Relaxed structures from a DFT study of Al on Hf's site next to Si on Hf's site in HfO2 (Pca21)

They can include metastable forms, forms that only their symmetry keeps from distorting, and reference structures, such as a clean host or a free molecule. Many lattices were held, and may come from another functional. Learned potentials proposed many of the starting structures, and made any amorphous part.

A supercell with the defect (1 Al, 30 Hf, 64 O and 1 Si atoms, charge -3), relaxed in HSE06:
96
Lattice="10.4922 0 0 0 5.0301 10.1176 5.2461 -10.0602 0" pbc="T T T"
Hf 10.666 -8.879 0.016
Hf 8.046 -6.196 0.012
Hf 5.419 -3.889 0.039
Hf 10.674 -3.837 0.002
Hf 2.816 -1.156 0.047
Hf 5.42 -8.847 0.071
O 11.927 -5.234 1.229
O 6.769 -5.094 1.201
O 4.052 -4.973 1.235
O 9.341 -4.876 1.236
O 9.298 0.148 1.246
O 6.658 -0.228 1.265
O 1.42 -0.148 1.321
O 4.049 0.177 1.268
O 11.202 -2.816 1.738
O 8.6 -2.268 1.706
O 11.172 -7.916 1.84
O 5.909 -7.801 1.827
O 13.765 -7.294 1.796
O 8.54 -7.202 1.838
O 5.939 -2.83 1.796
O 3.304 -2.172 1.819
Hf 10.324 -6.198 2.529
Hf 7.696 -3.862 2.525
Hf 7.669 1.07 2.52
Hf 12.919 -3.878 2.575
Hf 5.025 -1.18 2.562
Hf 10.311 -1.182 2.608
Hf 2.341 1.239 2.62
Hf 4.785 -6.254 2.83
O 4.093 -4.401 3.597
O 8.815 -0.156 3.618
O 11.564 -5.058 3.667
O 8.994 -4.91 3.773
O 6.316 -0.139 3.787
O 3.735 0.188 3.791
O 6.409 -5.362 3.856
O 11.56 -0.13 3.895
O 7.131 -2.88 4.305
O 12.407 -2.807 4.319
O 9.76 -2.287 4.328
O 15.129 -7.848 4.374
O 9.831 -7.193 4.355
O 4.577 -2.037 4.469
O 7.274 2.005 4.456
O 1.96 2.104 4.477
Si 13.749 -7.019 4.93
Hf 8.01 -6.214 5.074
Hf 10.695 -3.919 5.09
Hf 5.38 -3.846 5.059
Hf 2.778 -1.165 5.087
Hf 8.045 -1.238 5.094
Hf 5.391 1.182 5.089
Al 10.958 1.106 5.312
O 9.43 0.143 6.189
O 9.238 -4.82 6.321
O 6.701 -0.18 6.326
O 4.062 0.214 6.344
O 6.667 -5.201 6.352
O 11.8 -5.178 6.395
O 14.606 -4.727 6.417
O 11.971 -0.114 6.359
O 8.624 2.793 6.627
O 11.252 -2.779 6.83
O 6.025 -2.8 6.884
O 8.613 -2.173 6.914
O 3.322 -2.146 6.897
O 0.738 2.193 6.878
O 5.953 2.153 6.896
O 3.362 2.885 6.892
Hf 12.951 -3.914 7.541
Hf 10.359 -6.176 7.577
Hf 15.578 -6.155 7.564
Hf 7.699 -3.85 7.614
Hf 5.071 -1.179 7.585
Hf 10.354 -1.144 7.564
Hf 2.484 1.229 7.629
Hf 7.706 1.173 7.56
O 6.456 -0.202 8.84
O 9.066 0.176 8.806
O 6.442 -5.201 8.883
O 11.706 -5.224 8.887
O 14.299 -4.888 8.862
O 9.094 -4.839 8.86
O 11.709 -0.166 8.854
O 3.837 0.185 8.861
O 7.155 2.179 9.313
O 9.748 2.81 9.28
O 7.183 -2.867 9.433
O 12.411 -2.88 9.401
O 4.543 -2.197 9.365
O 9.808 -2.163 9.414
O 1.926 2.198 9.409
O 4.541 2.852 9.43
Hf 13.294 -1.193 10.116
Hf 8.042 3.826 10.11

A supercell with the defect (1 Al, 30 Hf, 64 O and 1 Si atoms, charge -3), relaxed in PBEsol:
96
Lattice="10.4922 0 0 0 5.0301 10.1176 5.2461 -10.0602 0" pbc="T T T"
Hf 5.417 -8.863 0.05
Hf 10.666 -8.885 0.014
Hf 8.038 -6.195 0.009
Hf 5.42 -3.893 0.027
Hf 2.815 -1.158 0.041
O 11.897 -5.259 1.227
O 6.71 -5.148 1.235
O 4.016 -4.946 1.236
O 9.304 -4.856 1.245
O 9.285 0.155 1.248
O 1.404 -0.17 1.32
O 6.641 -0.239 1.273
O 4.026 0.194 1.283
O 11.197 -2.838 1.748
O 8.59 -2.252 1.73
O 5.909 -7.82 1.827
O 13.768 -7.279 1.796
O 5.939 -2.844 1.798
O 3.299 -2.162 1.835
O 11.164 -7.931 1.855
O 8.533 -7.188 1.851
Hf 10.324 -6.194 2.521
Hf 7.689 -3.878 2.522
Hf 7.678 1.078 2.517
Hf 12.926 -3.899 2.563
Hf 5.031 -1.182 2.558
Hf 10.317 -1.181 2.596
Hf 2.354 1.222 2.604
Hf 4.834 -6.242 2.779
O 4.119 -4.398 3.594
O 8.86 -0.109 3.636
O 11.584 -5.075 3.672
O 9.021 -4.888 3.787
O 6.354 -0.173 3.802
O 3.766 0.202 3.8
O 6.442 -5.358 3.855
O 1.088 -0.132 3.891
O 7.147 -2.887 4.312
O 12.418 -2.823 4.327
O 9.772 -2.262 4.343
O 15.133 -7.759 4.38
O 9.84 -7.181 4.366
O 4.59 -2.03 4.485
O 7.274 1.992 4.463
O 1.967 2.097 4.478
Si 13.706 -6.941 4.936
Hf 8.023 -6.215 5.07
Hf 5.397 -3.85 5.059
Hf 10.692 -3.922 5.076
Hf 2.777 -1.163 5.079
Hf 8.04 -1.22 5.075
Hf 5.394 1.172 5.079
Al 10.944 1.126 5.298
O 9.404 0.176 6.198
O 9.234 -4.81 6.331
O 6.681 -0.196 6.335
O 4.042 0.226 6.348
O 6.661 -5.212 6.353
O 11.801 -5.196 6.384
O 14.592 -4.729 6.405
O 11.947 -0.129 6.357
O 8.62 2.807 6.658
O 11.242 -2.797 6.844
O 6.015 -2.818 6.904
O 8.6 -2.154 6.919
O 3.311 -2.137 6.909
O 5.949 2.14 6.905
O 0.734 2.186 6.888
O 3.356 2.894 6.905
Hf 12.946 -3.921 7.534
Hf 7.716 1.165 7.546
Hf 10.36 -6.176 7.572
Hf 15.572 -6.156 7.558
Hf 7.704 -3.853 7.608
Hf 5.069 -1.173 7.576
Hf 10.348 -1.142 7.555
Hf 2.481 1.218 7.617
O 9.082 0.186 8.816
O 6.46 -5.22 8.884
O 11.723 -5.239 8.889
O 14.318 -4.871 8.867
O 9.11 -4.831 8.869
O 6.473 -0.22 8.851
O 11.723 -0.182 8.852
O 3.853 0.196 8.862
O 7.165 2.157 9.332
O 9.757 2.823 9.298
O 7.193 -2.886 9.447
O 12.415 -2.897 9.41
O 4.55 -2.185 9.375
O 9.811 -2.152 9.427
O 1.934 2.178 9.422
O 4.55 2.863 9.442
Hf 13.29 -1.192 10.1
Hf 10.672 1.182 10.112
Hf 8.044 3.826 10.11

A supercell with the defect (1 Al, 30 Hf, 64 O and 1 Si atoms, charge -3), relaxed in RPBE:
96
Lattice="10.4922 0 0 0 5.0301 10.1176 5.2461 -10.0602 0" pbc="T T T"
Hf 5.416 -8.868 0.039
Hf 10.666 -8.888 0.009
Hf 8.031 -6.196 0.011
Hf 5.42 -3.895 0.019
Hf 2.813 -1.158 0.036
O 11.876 -5.28 1.218
O 6.672 -5.18 1.246
O 3.989 -4.923 1.23
O 9.281 -4.843 1.241
O 9.272 0.166 1.24
O 1.388 -0.187 1.315
O 6.629 -0.248 1.266
O 4.006 0.213 1.28
O 5.897 -7.833 1.837
O 13.759 -7.264 1.801
O 5.934 -2.852 1.807
O 11.188 -2.859 1.767
O 8.58 -2.24 1.751
O 11.149 -7.948 1.879
O 8.52 -7.172 1.881
O 3.285 -2.146 1.861
Hf 10.328 -6.193 2.519
Hf 7.682 -3.889 2.52
Hf 7.682 1.084 2.513
Hf 12.93 -3.91 2.556
Hf 5.032 -1.178 2.553
Hf 10.319 -1.183 2.591
Hf 2.35 1.219 2.6
Hf 4.839 -6.238 2.775
O 4.137 -4.382 3.588
O 8.892 -0.072 3.646
O 11.618 -5.111 3.678
O 6.46 -5.367 3.847
O 9.044 -4.87 3.784
O 6.379 -0.186 3.797
O 3.785 0.218 3.793
O 1.098 -0.137 3.888
O 7.164 -2.898 4.328
O 12.432 -2.84 4.348
O 15.141 -7.732 4.399
O 9.851 -7.165 4.393
O 9.79 -2.247 4.365
O 4.61 -2.01 4.512
O 7.276 2.012 4.47
O 1.973 2.08 4.506
Si 13.7 -6.91 4.931
Hf 8.027 -6.218 5.066
Hf 10.7 -3.936 5.063
Hf 5.401 -3.845 5.062
Hf 2.774 -1.157 5.07
Hf 8.048 -1.211 5.062
Hf 5.398 1.17 5.07
Al 10.932 1.125 5.298
O 9.393 0.197 6.196
O 6.652 -5.224 6.347
O 9.229 -4.799 6.324
O 6.672 -0.208 6.326
O 11.926 -0.146 6.347
O 4.025 0.241 6.338
O 11.812 -5.23 6.355
O 14.573 -4.733 6.376
O 8.6 2.833 6.662
O 5.998 -2.839 6.934
O 11.219 -2.83 6.871
O 3.293 -2.125 6.926
O 8.581 -2.136 6.938
O 5.936 2.12 6.926
O 0.714 2.166 6.904
O 3.337 2.912 6.932
Hf 15.569 -6.157 7.546
Hf 12.946 -3.93 7.519
Hf 7.728 1.162 7.533
Hf 10.366 -6.18 7.565
Hf 7.71 -3.857 7.606
Hf 5.069 -1.169 7.567
Hf 10.346 -1.147 7.551
Hf 2.477 1.214 7.608
O 6.489 -0.235 8.844
O 11.736 -0.198 8.843
O 9.096 0.196 8.811
O 11.739 -5.254 8.874
O 6.474 -5.239 8.877
O 14.334 -4.857 8.855
O 9.126 -4.821 8.862
O 3.868 0.21 8.851
O 7.18 2.141 9.346
O 9.767 2.833 9.31
O 12.427 -2.914 9.427
O 4.564 -2.17 9.388
O 1.947 2.159 9.442
O 7.211 -2.907 9.471
O 9.821 -2.137 9.451
O 4.564 2.878 9.464
Hf 13.289 -1.194 10.089
Hf 10.67 1.176 10.106
Hf 8.046 3.826 10.107

A supercell with the defect (1 Al, 30 Hf, 64 O and 1 Si atoms, charge -3), relaxed in r2SCAN:
96
Lattice="10.4922 0 0 0 5.0301 10.1176 5.2461 -10.0602 0" pbc="T T T"
Hf 10.665 -8.883 0.014
Hf 8.039 -6.195 0.011
Hf 5.418 -3.891 0.032
Hf 2.812 -1.154 0.042
Hf 5.417 -8.854 0.061
O 11.905 -5.252 1.224
O 6.734 -5.124 1.216
O 4.024 -4.953 1.236
O 9.317 -4.864 1.239
O 9.287 0.152 1.245
O 1.407 -0.164 1.321
O 6.645 -0.237 1.266
O 4.03 0.192 1.274
O 11.197 -2.832 1.747
O 8.594 -2.261 1.719
O 5.906 -7.811 1.832
O 13.765 -7.288 1.792
O 5.937 -2.837 1.802
O 3.298 -2.164 1.831
O 11.165 -7.928 1.854
O 8.534 -7.193 1.851
Hf 10.325 -6.196 2.524
Hf 7.692 -3.874 2.523
Hf 7.674 1.072 2.514
Hf 12.924 -3.891 2.563
Hf 5.026 -1.179 2.559
Hf 10.314 -1.183 2.601
Hf 2.345 1.23 2.612
Hf 4.799 -6.247 2.814
O 4.109 -4.39 3.594
O 8.838 -0.132 3.626
O 11.582 -5.074 3.668
O 9.013 -4.895 3.78
O 6.338 -0.158 3.793
O 3.752 0.199 3.795
O 6.427 -5.365 3.852
O 11.568 -0.131 3.895
O 7.141 -2.886 4.311
O 12.413 -2.816 4.325
O 9.768 -2.274 4.341
O 15.133 -7.825 4.378
O 9.836 -7.184 4.367
O 4.586 -2.028 4.484
O 7.276 2.005 4.46
O 1.964 2.095 4.489
Si 13.741 -7.001 4.928
Hf 8.016 -6.214 5.071
Hf 10.696 -3.925 5.078
Hf 5.39 -3.844 5.059
Hf 2.774 -1.162 5.081
Hf 8.041 -1.228 5.083
Hf 5.392 1.177 5.081
Al 10.957 1.111 5.307
O 9.416 0.166 6.192
O 9.233 -4.811 6.324
O 6.689 -0.189 6.327
O 4.048 0.226 6.343
O 6.661 -5.207 6.351
O 11.803 -5.193 6.383
O 14.596 -4.722 6.408
O 11.955 -0.122 6.355
O 8.619 2.807 6.634
O 11.243 -2.793 6.841
O 6.018 -2.809 6.898
O 8.603 -2.159 6.922
O 3.313 -2.137 6.908
O 5.951 2.145 6.904
O 0.732 2.188 6.881
O 3.355 2.894 6.905
Hf 12.949 -3.918 7.534
Hf 10.361 -6.176 7.573
Hf 15.575 -6.154 7.557
Hf 7.703 -3.853 7.61
Hf 5.07 -1.173 7.577
Hf 10.35 -1.143 7.558
Hf 2.483 1.223 7.622
Hf 7.715 1.168 7.55
O 6.469 -0.213 8.841
O 11.72 -0.177 8.849
O 9.078 0.184 8.809
O 6.454 -5.214 8.882
O 11.718 -5.234 8.884
O 14.313 -4.875 8.863
O 9.106 -4.832 8.862
O 3.85 0.196 8.859
O 7.162 2.167 9.324
O 9.752 2.815 9.286
O 7.191 -2.879 9.445
O 12.414 -2.89 9.409
O 4.55 -2.187 9.372
O 9.811 -2.155 9.427
O 1.93 2.187 9.419
O 4.547 2.86 9.441
Hf 13.291 -1.192 10.104
Hf 10.671 1.185 10.114
Hf 8.043 3.827 10.107
